Relaxed structures: F-43m CuI(100) on Pnma Sb2Se3(100)

8 cells of CuI(100) on 3 of Sb2Se3(100), with [001] along [001]; the film is strained by +0.0% and −2.8% in the plane and +2.2% along its normal. The learned potential PET-MAD placed the film on the substrate, for up to three pairs of terminations. DFT then relaxed up to 6 Å on each side of the interface, with the rest of the substrate held and the rest of the film rigid, and the same atoms of each slab alone.

The interface (56 Cu, 56 I, 48 Sb and 72 Se atoms), relaxed in r2SCAN+rVV10:
232
Lattice="0 11.6356 0 -11.9745 0 0 0 0 57.6" pbc="T T F"
Se -10.981 2.22 6.553
Se -6.989 2.22 6.553
Se -2.998 2.22 6.553
Sb -8.989 0.526 7.425
Sb -4.997 0.526 7.425
Sb -1.006 0.526 7.425
Se -8.986 5.281 7.37
Se -4.995 5.281 7.37
Se -1.004 5.281 7.37
Se -10.977 10.084 8.549
Se -6.986 10.084 8.549
Se -2.994 10.084 8.549
Sb -10.982 4.043 8.615
Sb -6.991 4.043 8.615
Sb -2.999 4.043 8.615
Sb -8.986 7.879 9.531
Sb -4.995 7.879 9.531
Sb -1.004 7.879 9.531
Se -8.983 1.492 9.803
Se -4.991 1.492 9.803
Se -1 1.492 9.803
Se -10.981 6.416 10.634
Se -6.989 6.416 10.634
Se -2.998 6.416 10.634
Sb -10.982 11.212 10.877
Sb -6.99 11.212 10.877
Sb -2.999 11.212 10.877
Se -8.981 9.385 11.703
Se -4.989 9.385 11.703
Se -0.998 9.385 11.703
Se -10.977 3.567 12.657
Se -6.985 3.567 12.657
Se -2.994 3.567 12.657
Sb -8.981 5.378 13.436
Sb -4.989 5.378 13.436
Sb -0.998 5.378 13.436
Se -8.981 0.633 13.648
Se -4.989 0.633 13.648
Se -0.998 0.633 13.648
Se -10.977 7.304 14.538
Se -6.985 7.304 14.538
Se -2.994 7.304 14.538
Sb -10.977 1.996 14.818
Sb -6.985 1.996 14.818
Sb -2.994 1.996 14.818
Sb -8.981 9.64 15.538
Sb -4.989 9.64 15.538
Sb -0.998 9.64 15.538
Se -8.981 4.331 15.818
Se -4.989 4.331 15.818
Se -0.998 4.331 15.818
Se -10.977 11.002 16.708
Se -6.985 11.002 16.708
Se -2.994 11.002 16.708
Sb -10.977 6.258 16.92
Sb -6.985 6.258 16.92
Sb -2.994 6.258 16.92
Se -8.981 8.068 17.699
Se -4.989 8.068 17.699
Se -0.998 8.068 17.699
Se -10.977 2.251 18.654
Se -6.985 2.251 18.654
Se -2.994 2.251 18.654
Sb -8.981 0.44 19.433
Sb -4.989 0.44 19.433
Sb -0.998 0.44 19.433
Se -8.981 5.184 19.645
Se -4.989 5.184 19.645
Se -0.998 5.184 19.645
Se -10.977 10.149 20.534
Se -6.985 10.149 20.534
Se -2.994 10.149 20.534
Sb -10.977 3.822 20.815
Sb -6.985 3.822 20.815
Sb -2.994 3.822 20.815
Sb -8.981 7.814 21.534
Sb -4.989 7.814 21.534
Sb -0.998 7.814 21.534
Se -8.981 1.487 21.815
Se -4.989 1.487 21.815
Se -0.998 1.487 21.815
Se -10.977 6.451 22.704
Se -6.985 6.451 22.704
Se -2.994 6.451 22.704
Sb -10.977 11.196 22.916
Sb -6.985 11.196 22.916
Sb -2.994 11.196 22.916
Se -8.981 9.385 23.695
Se -4.989 9.385 23.695
Se -0.998 9.385 23.695
Se -10.927 3.585 24.577
Se -3.113 3.572 24.567
Se -6.992 3.548 24.685
Sb -1.038 5.432 25.38
Sb -8.991 5.438 25.458
Sb -5.023 5.471 25.502
Se -1.024 0.696 25.615
Se -8.931 0.657 25.691
Se -5.075 0.572 25.785
Se -11.058 7.279 26.405
Se -2.99 7.25 26.528
Se -6.986 7.266 26.67
Sb -11.066 2.158 26.776
Sb -2.941 2.194 26.769
Sb -6.997 2.208 26.915
Sb -8.979 10.179 27.413
Sb -0.972 9.883 27.537
Sb -5.036 10.152 27.597
Se -1.02 4.156 27.664
Se -9.036 4.286 27.796
Se -4.986 4.283 27.829
Se -10.99 11.132 28.81
Sb -11.031 6.385 28.867
Se -2.936 11.243 28.912
Sb -7.013 6.234 29.04
Sb -2.971 6.384 29.001
Se -7.052 11.083 28.999
Se -0.991 8.199 29.623
Se -9.113 7.942 29.704
Se -4.954 7.871 29.925
Cu -2.996 11.504 31.227
Cu -9.46 6.617 31.65
Cu -4.171 6.646 31.816
I -7.759 1.643 32.332
I -1.609 1.647 32.368
I -4.844 4.263 32.374
I -10.751 4.62 32.409
I -10.846 10.085 32.508
I -4.825 10.422 32.567
I -1.911 7.336 32.785
I -7.433 7.553 32.856
Cu -9.896 0.679 33.216
Cu -3.216 2.96 33.946
Cu -9.246 3.064 33.922
Cu -0.251 0.111 33.966
Cu -6.351 0.287 34.034
Cu -6.021 5.786 34.068
Cu -0.264 5.865 34.132
Cu -9.271 8.851 34.116
Cu -3.374 8.981 34.107
I -10.739 1.621 35.597
I -4.751 1.617 35.588
I -1.813 4.423 35.6
I -7.761 4.477 35.574
I -10.771 7.382 35.636
I -7.745 10.372 35.618
I -1.748 10.367 35.605
I -4.747 7.409 35.67
Cu -9.256 0.141 37.13
Cu -3.269 0.141 37.13
Cu -6.262 3.05 37.13
Cu -0.275 3.05 37.13
Cu -9.256 5.959 37.13
Cu -3.269 5.959 37.13
Cu -6.262 8.867 37.13
Cu -0.275 8.867 37.13
I -7.759 1.595 38.659
I -1.772 1.595 38.659
I -10.753 4.504 38.659
I -4.765 4.504 38.659
I -7.759 7.413 38.659
I -1.772 7.413 38.659
I -10.753 10.322 38.659
I -4.765 10.322 38.659
Cu -6.262 0.141 40.188
Cu -0.275 0.141 40.188
Cu -9.256 3.05 40.188
Cu -3.269 3.05 40.188
Cu -6.262 5.959 40.188
Cu -0.275 5.959 40.188
Cu -9.256 8.867 40.188
Cu -3.269 8.867 40.188
I -10.753 1.595 41.717
I -4.765 1.595 41.717
I -7.759 4.504 41.717
I -1.772 4.504 41.717
I -10.753 7.413 41.717
I -4.765 7.413 41.717
I -7.759 10.322 41.717
I -1.772 10.322 41.717
Cu -9.256 0.141 43.246
Cu -3.269 0.141 43.246
Cu -6.262 3.05 43.246
Cu -0.275 3.05 43.246
Cu -9.256 5.959 43.246
Cu -3.269 5.959 43.246
Cu -6.262 8.867 43.246
Cu -0.275 8.867 43.246
I -7.759 1.595 44.775
I -1.772 1.595 44.775
I -10.753 4.504 44.775
I -4.765 4.504 44.775
I -7.759 7.413 44.775
I -1.772 7.413 44.775
I -10.753 10.322 44.775
I -4.765 10.322 44.775
Cu -6.262 0.141 46.304
Cu -0.275 0.141 46.304
Cu -9.256 3.05 46.304
Cu -3.269 3.05 46.304
Cu -6.262 5.959 46.304
Cu -0.275 5.959 46.304
Cu -9.256 8.867 46.304
Cu -3.269 8.867 46.304
I -10.745 1.598 47.806
I -4.758 1.598 47.806
I -10.745 7.415 47.806
I -4.758 7.415 47.806
I -7.747 4.506 47.855
I -1.759 4.506 47.855
I -7.747 10.324 47.855
I -1.759 10.324 47.855
Cu -9.228 0.16 49.492
Cu -3.241 0.16 49.492
Cu -6.202 3.078 49.496
Cu -0.214 3.078 49.496
Cu -9.228 5.978 49.492
Cu -3.241 5.978 49.492
Cu -6.202 8.896 49.496
Cu -0.214 8.896 49.496
Cu -9.794 2.543 50.161
Cu -3.807 2.543 50.161
Cu -9.794 8.361 50.161
Cu -3.807 8.361 50.161
I -7.652 1.555 51.001
I -1.665 1.555 51.001
I -10.825 4.652 51.03
I -4.838 4.652 51.03
I -7.652 7.372 51.001
I -1.665 7.372 51.001
I -10.825 10.469 51.03
I -4.838 10.469 51.03

The strained slab of F-43m CuI(100) alone (56 Cu and 56 I atoms), relaxed in r2SCAN+rVV10:
112
Lattice="0 11.6356 0 -11.9745 0 0 0 0 32" pbc="T T F"
I -7.649 1.63 6.718
I -1.655 1.632 6.715
I -10.821 4.36 6.688
I -4.839 4.352 6.686
I -1.662 7.446 6.716
I -7.643 7.45 6.718
I -10.824 10.174 6.688
I -4.832 10.178 6.688
Cu -9.806 0.658 7.557
Cu -3.817 0.665 7.555
Cu -9.803 6.481 7.556
Cu -3.818 6.47 7.557
Cu -6.206 0.104 8.226
Cu -0.217 0.105 8.226
Cu -9.221 3.035 8.223
Cu -3.232 3.036 8.22
Cu -6.204 5.922 8.226
Cu -0.219 5.923 8.226
Cu -9.22 8.853 8.221
Cu -3.233 8.852 8.223
I -10.742 1.591 9.91
I -4.755 1.591 9.911
I -7.746 4.5 9.863
I -1.76 4.499 9.862
I -10.742 7.408 9.91
I -4.755 7.408 9.91
I -7.747 10.318 9.863
I -1.759 10.318 9.863
Cu -9.258 0.136 11.414
Cu -3.271 0.136 11.414
Cu -6.264 3.045 11.414
Cu -0.277 3.045 11.414
Cu -9.258 5.954 11.414
Cu -3.271 5.954 11.414
Cu -6.264 8.863 11.414
Cu -0.277 8.863 11.414
I -7.761 1.591 12.943
I -1.774 1.591 12.943
I -10.755 4.5 12.943
I -4.767 4.5 12.943
I -7.761 7.408 12.943
I -1.774 7.408 12.943
I -10.755 10.317 12.943
I -4.767 10.317 12.943
Cu -6.264 0.136 14.472
Cu -0.277 0.136 14.472
Cu -9.258 3.045 14.472
Cu -3.271 3.045 14.472
Cu -6.264 5.954 14.472
Cu -0.277 5.954 14.472
Cu -9.258 8.863 14.472
Cu -3.271 8.863 14.472
I -10.755 1.591 16.001
I -4.767 1.591 16.001
I -7.761 4.5 16.001
I -1.774 4.5 16.001
I -10.755 7.408 16.001
I -4.767 7.408 16.001
I -7.761 10.317 16.001
I -1.774 10.317 16.001
Cu -9.258 0.136 17.53
Cu -3.271 0.136 17.53
Cu -6.264 3.045 17.53
Cu -0.277 3.045 17.53
Cu -9.258 5.954 17.53
Cu -3.271 5.954 17.53
Cu -6.264 8.863 17.53
Cu -0.277 8.863 17.53
I -7.761 1.591 19.059
I -1.774 1.591 19.059
I -10.755 4.5 19.059
I -4.767 4.5 19.059
I -7.761 7.408 19.059
I -1.774 7.408 19.059
I -10.755 10.317 19.059
I -4.767 10.317 19.059
Cu -6.264 0.136 20.588
Cu -0.277 0.136 20.588
Cu -9.258 3.045 20.588
Cu -3.271 3.045 20.588
Cu -6.264 5.954 20.588
Cu -0.277 5.954 20.588
Cu -9.258 8.863 20.588
Cu -3.271 8.863 20.588
I -10.747 1.593 22.09
I -4.76 1.593 22.09
I -7.749 4.502 22.139
I -1.761 4.502 22.139
I -10.747 7.411 22.09
I -4.76 7.411 22.09
I -7.749 10.319 22.139
I -1.761 10.319 22.139
Cu -9.23 0.155 23.775
Cu -3.243 0.155 23.775
Cu -6.204 3.073 23.78
Cu -0.216 3.073 23.78
Cu -9.23 5.973 23.775
Cu -3.243 5.973 23.775
Cu -6.204 8.891 23.78
Cu -0.216 8.891 23.78
Cu -9.796 2.538 24.444
Cu -3.809 2.538 24.444
Cu -9.796 8.356 24.444
Cu -3.809 8.356 24.444
I -7.654 1.55 25.285
I -1.667 1.55 25.285
I -10.827 4.647 25.314
I -4.84 4.647 25.314
I -7.654 7.368 25.285
I -1.667 7.368 25.285
I -10.827 10.465 25.314
I -4.84 10.465 25.314

The interface (56 Cu, 56 I, 48 Sb and 72 Se atoms), relaxed in r2SCAN+rVV10:
232
Lattice="0 11.6356 0 -11.9745 0 0 0 0 61.44" pbc="T T F"
Se -10.981 2.22 6.885
Se -6.989 2.22 6.885
Se -2.998 2.22 6.885
Se -8.986 5.281 7.702
Se -4.995 5.281 7.702
Se -1.004 5.281 7.702
Sb -8.989 0.526 7.757
Sb -4.997 0.526 7.757
Sb -1.006 0.526 7.757
Sb -10.982 4.043 8.947
Sb -6.991 4.043 8.947
Sb -2.999 4.043 8.947
Se -10.977 10.084 8.881
Se -6.986 10.084 8.881
Se -2.994 10.084 8.881
Sb -8.986 7.879 9.864
Sb -4.995 7.879 9.864
Sb -1.004 7.879 9.864
Se -8.983 1.492 10.135
Se -4.991 1.492 10.135
Se -1 1.492 10.135
Se -10.981 6.416 10.966
Se -6.989 6.416 10.966
Se -2.998 6.416 10.966
Sb -10.982 11.212 11.21
Sb -6.99 11.212 11.21
Sb -2.999 11.212 11.21
Se -8.981 9.385 12.035
Se -4.989 9.385 12.035
Se -0.998 9.385 12.035
Se -10.977 3.567 12.989
Se -6.985 3.567 12.989
Se -2.994 3.567 12.989
Sb -8.981 5.378 13.768
Sb -4.989 5.378 13.768
Sb -0.998 5.378 13.768
Se -8.981 0.633 13.98
Se -4.989 0.633 13.98
Se -0.998 0.633 13.98
Se -10.977 7.304 14.87
Se -6.985 7.304 14.87
Se -2.994 7.304 14.87
Sb -10.977 1.996 15.15
Sb -6.985 1.996 15.15
Sb -2.994 1.996 15.15
Sb -8.981 9.64 15.87
Sb -4.989 9.64 15.87
Sb -0.998 9.64 15.87
Se -8.981 4.331 16.15
Se -4.989 4.331 16.15
Se -0.998 4.331 16.15
Se -10.977 11.002 17.04
Se -6.985 11.002 17.04
Se -2.994 11.002 17.04
Sb -10.977 6.258 17.252
Sb -6.985 6.258 17.252
Sb -2.994 6.258 17.252
Se -8.981 8.068 18.031
Se -4.989 8.068 18.031
Se -0.998 8.068 18.031
Se -10.977 2.251 18.985
Se -6.985 2.251 18.985
Se -2.994 2.251 18.985
Sb -8.981 0.44 19.765
Sb -4.989 0.44 19.765
Sb -0.998 0.44 19.765
Se -8.981 5.184 19.977
Se -4.989 5.184 19.977
Se -0.998 5.184 19.977
Se -10.977 10.149 20.866
Se -6.985 10.149 20.866
Se -2.994 10.149 20.866
Sb -10.977 3.822 21.147
Sb -6.985 3.822 21.147
Sb -2.994 3.822 21.147
Sb -8.981 7.814 21.866
Sb -4.989 7.814 21.866
Sb -0.998 7.814 21.866
Se -8.981 1.487 22.147
Se -4.989 1.487 22.147
Se -0.998 1.487 22.147
Se -10.977 6.451 23.036
Se -6.985 6.451 23.036
Se -2.994 6.451 23.036
Sb -10.977 11.196 23.248
Sb -6.985 11.196 23.248
Sb -2.994 11.196 23.248
Se -8.981 9.385 24.027
Se -4.989 9.385 24.027
Se -0.998 9.385 24.027
Se -10.95 3.562 24.945
Se -6.953 3.558 24.974
Se -2.975 3.558 24.969
Sb -8.948 5.383 25.774
Sb -4.958 5.39 25.793
Sb -0.971 5.386 25.774
Se -8.94 0.606 26.002
Se -4.967 0.602 26.026
Se -0.986 0.609 25.996
Se -10.952 7.337 26.815
Se -6.958 7.297 26.87
Se -2.971 7.298 26.868
Sb -10.953 2.032 27.104
Sb -6.96 2.034 27.133
Sb -2.969 2.035 27.129
Sb -8.933 9.805 27.962
Sb -4.968 9.817 28.026
Sb -0.993 9.796 27.952
Se -8.959 4.293 28.124
Se -4.962 4.296 28.145
Se -0.964 4.287 28.119
Se -10.956 11.094 29.101
Sb -6.97 6.315 29.243
Sb -2.963 6.321 29.246
Sb -10.951 6.363 29.193
Se -6.973 11.07 29.244
Se -2.953 11.073 29.223
Se -4.964 8.024 30.089
Se -8.961 8.056 30.077
Se -0.97 8.06 30.074
I -4.978 4.739 32.442
I -10.993 4.725 32.499
I -10.888 10.734 32.614
I -4.78 11.014 32.563
Cu -5.827 5.795 34.517
Cu -9.951 3.995 34.628
Cu -3.977 3.973 34.578
Cu -11.833 5.786 34.572
Cu -4.032 9.841 34.596
Cu -5.911 0.01 34.651
Cu -9.976 9.804 34.697
Cu -11.847 11.597 34.71
I -7.892 4.919 35.818
I -1.942 4.906 35.825
I -4.917 7.793 35.835
I -10.912 2.008 35.93
I -4.929 2.019 35.933
I -10.915 7.76 35.899
I -7.903 10.698 35.897
I -1.95 10.696 35.883
Cu -9.4 0.529 37.411
Cu -3.414 0.534 37.411
Cu -6.461 3.465 37.42
Cu -0.475 3.467 37.41
Cu -9.379 6.328 37.413
Cu -3.415 6.354 37.403
Cu -6.401 9.228 37.41
Cu -0.438 9.256 37.402
I -7.918 1.987 38.936
I -1.93 1.987 38.936
I -10.911 4.896 38.936
I -4.924 4.896 38.936
I -7.918 7.805 38.936
I -1.93 7.805 38.936
I -10.911 10.714 38.936
I -4.924 10.714 38.936
Cu -6.421 0.533 40.465
Cu -0.433 0.533 40.465
Cu -9.414 3.442 40.465
Cu -3.427 3.442 40.465
Cu -6.421 6.351 40.465
Cu -0.433 6.351 40.465
Cu -9.414 9.26 40.465
Cu -3.427 9.26 40.465
I -10.911 1.987 41.994
I -4.924 1.987 41.994
I -7.918 4.896 41.994
I -1.93 4.896 41.994
I -10.911 7.805 41.994
I -4.924 7.805 41.994
I -7.918 10.714 41.994
I -1.93 10.714 41.994
Cu -9.414 0.533 43.523
Cu -3.427 0.533 43.523
Cu -6.421 3.442 43.523
Cu -0.433 3.442 43.523
Cu -9.414 6.351 43.523
Cu -3.427 6.351 43.523
Cu -6.421 9.26 43.523
Cu -0.433 9.26 43.523
I -7.918 1.987 45.052
I -1.93 1.987 45.052
I -10.911 4.896 45.052
I -4.924 4.896 45.052
I -7.918 7.805 45.052
I -1.93 7.805 45.052
I -10.911 10.714 45.052
I -4.924 10.714 45.052
Cu -6.421 0.533 46.581
Cu -0.433 0.533 46.581
Cu -9.414 3.442 46.581
Cu -3.427 3.442 46.581
Cu -6.421 6.351 46.581
Cu -0.433 6.351 46.581
Cu -9.414 9.26 46.581
Cu -3.427 9.26 46.581
I -10.911 1.987 48.11
I -4.924 1.987 48.11
I -7.918 4.896 48.11
I -1.93 4.896 48.11
I -10.911 7.805 48.11
I -4.924 7.805 48.11
I -7.918 10.714 48.11
I -1.93 10.714 48.11
Cu -9.401 0.529 49.639
Cu -3.414 0.529 49.639
Cu -6.438 3.44 49.641
Cu -0.451 3.44 49.641
Cu -9.401 6.347 49.639
Cu -3.414 6.347 49.639
Cu -6.438 9.258 49.641
Cu -0.451 9.258 49.641
I -7.922 1.987 51.192
I -1.935 1.987 51.192
I -10.914 4.897 51.16
I -4.927 4.897 51.16
I -7.922 7.805 51.192
I -1.935 7.805 51.192
I -10.914 10.714 51.16
I -4.927 10.714 51.16
Cu -11.858 1.086 52.448
Cu -5.871 1.086 52.448
Cu -9.974 2.887 52.447
Cu -3.986 2.887 52.447
Cu -11.858 6.904 52.448
Cu -5.871 6.904 52.448
Cu -9.974 8.705 52.447
Cu -3.986 8.705 52.447
I -10.918 1.987 54.552
I -4.931 1.987 54.552
I -10.918 7.805 54.552
I -4.931 7.805 54.552

The strained slab of F-43m CuI(100) alone (56 Cu and 56 I atoms), relaxed in r2SCAN+rVV10:
112
Lattice="0 11.6356 0 -11.9745 0 0 0 0 35.84" pbc="T T F"
I -10.905 4.903 6.908
I -4.916 4.904 6.907
I -10.911 10.707 6.907
I -4.926 10.706 6.908
Cu -9.972 3.999 9.007
Cu -3.986 3.997 9.006
Cu -11.851 5.797 9.005
Cu -5.863 5.798 9.004
Cu -9.97 9.816 9.008
Cu -3.982 9.816 9.008
Cu -11.847 11.615 9.004
Cu -5.86 11.616 9.004
I -10.91 1.988 10.289
I -4.922 1.987 10.289
I -7.914 4.895 10.252
I -1.929 4.895 10.252
I -10.909 7.805 10.291
I -4.922 7.805 10.29
I -7.915 10.714 10.252
I -1.927 10.714 10.251
Cu -9.399 0.528 11.805
Cu -3.411 0.527 11.805
Cu -6.436 3.439 11.806
Cu -0.45 3.44 11.806
Cu -9.398 6.345 11.805
Cu -3.411 6.346 11.805
Cu -6.437 9.258 11.806
Cu -0.449 9.257 11.806
I -7.918 1.985 13.333
I -1.931 1.985 13.333
I -10.912 4.894 13.333
I -4.924 4.894 13.333
I -7.918 7.803 13.333
I -1.931 7.803 13.333
I -10.912 10.711 13.333
I -4.924 10.711 13.333
Cu -6.421 0.53 14.862
Cu -0.434 0.53 14.862
Cu -9.415 3.439 14.862
Cu -3.428 3.439 14.862
Cu -6.421 6.348 14.862
Cu -0.434 6.348 14.862
Cu -9.415 9.257 14.862
Cu -3.428 9.257 14.862
I -10.912 1.985 16.391
I -4.924 1.985 16.391
I -7.918 4.894 16.391
I -1.931 4.894 16.391
I -10.912 7.803 16.391
I -4.924 7.803 16.391
I -7.918 10.711 16.391
I -1.931 10.711 16.391
Cu -9.415 0.53 17.92
Cu -3.428 0.53 17.92
Cu -6.421 3.439 17.92
Cu -0.434 3.439 17.92
Cu -9.415 6.348 17.92
Cu -3.428 6.348 17.92
Cu -6.421 9.257 17.92
Cu -0.434 9.257 17.92
I -7.918 1.985 19.449
I -1.931 1.985 19.449
I -10.912 4.894 19.449
I -4.924 4.894 19.449
I -7.918 7.803 19.449
I -1.931 7.803 19.449
I -10.912 10.711 19.449
I -4.924 10.711 19.449
Cu -6.421 0.53 20.978
Cu -0.434 0.53 20.978
Cu -9.415 3.439 20.978
Cu -3.428 3.439 20.978
Cu -6.421 6.348 20.978
Cu -0.434 6.348 20.978
Cu -9.415 9.257 20.978
Cu -3.428 9.257 20.978
I -10.912 1.985 22.507
I -4.924 1.985 22.507
I -7.918 4.894 22.507
I -1.931 4.894 22.507
I -10.912 7.803 22.507
I -4.924 7.803 22.507
I -7.918 10.711 22.507
I -1.931 10.711 22.507
Cu -9.401 0.527 24.036
Cu -3.414 0.527 24.036
Cu -6.439 3.437 24.038
Cu -0.452 3.437 24.038
Cu -9.401 6.345 24.036
Cu -3.414 6.345 24.036
Cu -6.439 9.255 24.038
Cu -0.452 9.255 24.038
I -7.923 1.985 25.589
I -1.935 1.985 25.589
I -10.915 4.894 25.557
I -4.927 4.894 25.557
I -7.923 7.802 25.589
I -1.935 7.802 25.589
I -10.915 10.712 25.557
I -4.927 10.712 25.557
Cu -11.859 1.083 26.845
Cu -5.872 1.083 26.845
Cu -9.974 2.885 26.844
Cu -3.987 2.885 26.844
Cu -11.859 6.901 26.845
Cu -5.872 6.901 26.845
Cu -9.974 8.703 26.844
Cu -3.987 8.703 26.844
I -10.918 1.985 28.948
I -4.931 1.985 28.948
I -10.918 7.802 28.948
I -4.931 7.802 28.948
